Relaxed structures from a DFT study of these cases:
- tricarbonyl(trimethylenemethane)ruthenium adsorbed on a full inhibitor layer of butanal (bound by butanal → C4H7O* + H*; 3.8 per nm²) on bare C54-TiSi2(001)
- the reaction [C4H7O]* + Ru(tmm)(CO)3 → [C4H7O]Ru(tmm)(CO)2* + CO (Ru(tmm)(CO)3 = tricarbonyl(trimethylenemethane)ruthenium) at a full inhibitor layer of butanal (bound by butanal → C4H7O* + H*; 3.8 per nm²) on bare C54-TiSi2(001)
- tricarbonyl(trimethylenemethane)ruthenium adsorbed on a full inhibitor layer of butanal (bound by butanal → C4H7O* + H*; 3.8 per nm²), less one molecule per cell, on bare C54-TiSi2(001)
- the reaction [C4H7O]* + Ru(tmm)(CO)3 → [C4H7O]Ru(tmm)(CO)2* + CO (Ru(tmm)(CO)3 = tricarbonyl(trimethylenemethane)ruthenium) at a full inhibitor layer of butanal (bound by butanal → C4H7O* + H*; 3.8 per nm²), less one molecule per cell, on bare C54-TiSi2(001)

They can include metastable forms and reference structures, such as a clean host or a free molecule. Learned potentials proposed many of the starting structures, and made any amorphous part.

A slab (C20H40O5Si64Ti32), relaxed in r2SCAN+rVV10 with the first 48 atoms held:
161
Lattice="12.5473 0 0 -1.763 12.492 0 0 0 25" pbc="T T F"
Si 4.962 0.254 6
Ti 2.242 0.781 6
Si 12.07 1.307 6
Si 9.447 1.816 6
Ti 6.727 2.342 6
Si 4.008 2.869 6
Si 1.384 3.377 6
Ti 11.212 3.904 6
Si 8.493 4.43 6
Si 5.869 4.939 6
Ti 3.15 5.465 6
Si 0.43 5.992 6
Si 10.354 6.5 6
Ti 7.634 7.027 6
Si 4.915 7.553 6
Si 2.292 8.062 6
Ti -0.428 8.588 6
Si 9.4 9.115 6
Si 6.776 9.623 6
Ti 4.057 10.15 6
Si 1.338 10.676 6
Si -1.286 11.184 6
Ti 8.542 11.711 6
Si 5.822 12.238 6
Ti 0 0 8.127
Si 9.828 0.527 8.127
Si 7.204 1.035 8.127
Ti 4.485 1.562 8.127
Si 1.765 2.088 8.127
Si 11.689 2.596 8.127
Ti 8.97 3.123 8.127
Si 6.25 3.65 8.127
Si 3.627 4.158 8.127
Ti 0.907 4.684 8.127
Si 10.735 5.211 8.127
Si 8.112 5.719 8.127
Ti 5.392 6.246 8.127
Si 2.673 6.773 8.127
Si 0.049 7.281 8.127
Ti 9.877 7.808 8.127
Si 7.158 8.334 8.127
Si 4.534 8.842 8.127
Ti 1.815 9.369 8.127
Si -0.905 9.896 8.127
Si 9.019 10.404 8.127
Ti 6.299 10.931 8.127
Si 3.58 11.457 8.127
Si 0.956 11.965 8.127
Ti 2.701 3.118 10.228
Si -0.012 3.672 10.225
Ti 7.189 4.706 10.214
Si 4.46 5.216 10.224
Si 8.932 6.787 10.235
Ti 6.252 0.01 10.347
Si 3.593 0.557 10.319
Si 0.909 1.031 10.262
Ti 10.784 1.594 10.295
Si 8.06 2.15 10.302
Si 5.395 2.618 10.312
Si 9.861 4.175 10.273
Si 1.885 5.69 10.302
Ti 11.649 6.257 10.322
Si 6.314 7.232 10.281
Ti 3.606 7.759 10.289
Si 0.903 8.33 10.279
Si 10.78 8.827 10.256
Ti 8.042 9.365 10.301
Si 5.371 9.919 10.295
Si 2.715 10.346 10.323
Ti 0.003 10.93 10.296
Si 9.869 11.468 10.292
Si 7.168 11.986 10.33
Si 11.12 0.166 12.344
Ti 0.512 2.417 12.318
Si 6.683 5.972 12.331
Si 5.903 1.434 12.411
Si 3.013 1.807 12.407
Si 10.587 3.153 12.368
Si 7.417 3.456 12.396
Si 2.226 4.36 12.352
Ti 9.353 5.486 12.386
Ti 1.412 7.095 12.441
Si 11.01 7.657 12.392
Si 8.456 8.002 12.426
Ti 5.865 8.572 12.422
Si 3.348 9.086 12.361
Si 0.216 9.439 12.358
Si 7.704 10.78 12.385
Si -0.299 12.418 12.351
Ti 8.561 0.912 12.534
Ti 4.863 3.998 12.515
Si -0.199 4.966 12.454
Si 4.078 6.488 12.513
Ti 10.259 10.146 12.474
Si 4.73 11.08 12.461
Ti 2.208 11.644 12.46
O 9.583 2.441 13.582
H 2.861 6.718 13.57
H 4.771 7.594 13.605
H 7.486 8.346 13.649
O 1.203 10.147 13.578
H 3.655 11.473 13.643
C 10.804 12.314 13.649
C 4.483 1.887 13.723
C 8.843 3.733 13.657
H 0.214 5.935 13.673
C 2.003 8.868 13.706
C 6.246 11.112 13.693
O 10.637 10.974 14.122
O 6.454 12.456 14.121
O 4.761 3.206 14.199
H 0.206 1.852 14.46
H 5.789 9.191 14.647
H 3.848 0.003 14.653
H 9.382 6.165 14.74
C 0.138 0.795 14.819
C 4.185 1.018 14.944
C 6.038 10.237 14.924
H 7.653 6.007 15.048
C 8.734 4.126 15.113
C 2.305 8.716 15.174
H 1.087 0.62 15.343
H 10.584 0.868 15.27
H 3.084 7.961 15.315
H 6.223 0.494 15.379
C 8.633 5.631 15.358
H 8.106 9.856 15.376
H 5.136 10.596 15.441
H 3.321 1.464 15.455
H 2.72 9.67 15.54
H 7.898 3.609 15.606
H 9.649 3.76 15.595
H 0.707 7.381 15.694
C 11.528 0.736 15.807
H 0.281 9.082 15.805
C 5.356 0.9 15.91
C 7.21 10.22 15.893
C 1.078 8.361 16.016
H 5.631 1.909 16.229
H 7.422 11.251 16.188
H 9.746 12.222 16.234
H 11.704 2.79 16.477
C 8.899 5.993 16.813
H 6.704 8.329 16.827
H 2.974 11.516 16.806
C 11.666 1.783 16.903
H 8.837 7.07 16.974
C 5.018 0.035 17.115
H 9.893 5.661 17.12
C 6.911 9.364 17.115
H 0.035 1.636 17.479
H 8.167 5.511 17.466
C 1.389 8.343 17.505
H 10.824 1.747 17.597
H 6.033 9.737 17.649
H 4.178 0.449 17.679
H 2.181 7.626 17.733
H 1.725 9.325 17.848
H 7.749 9.355 17.815
H 4.105 12.442 17.794
H 0.511 8.069 18.093
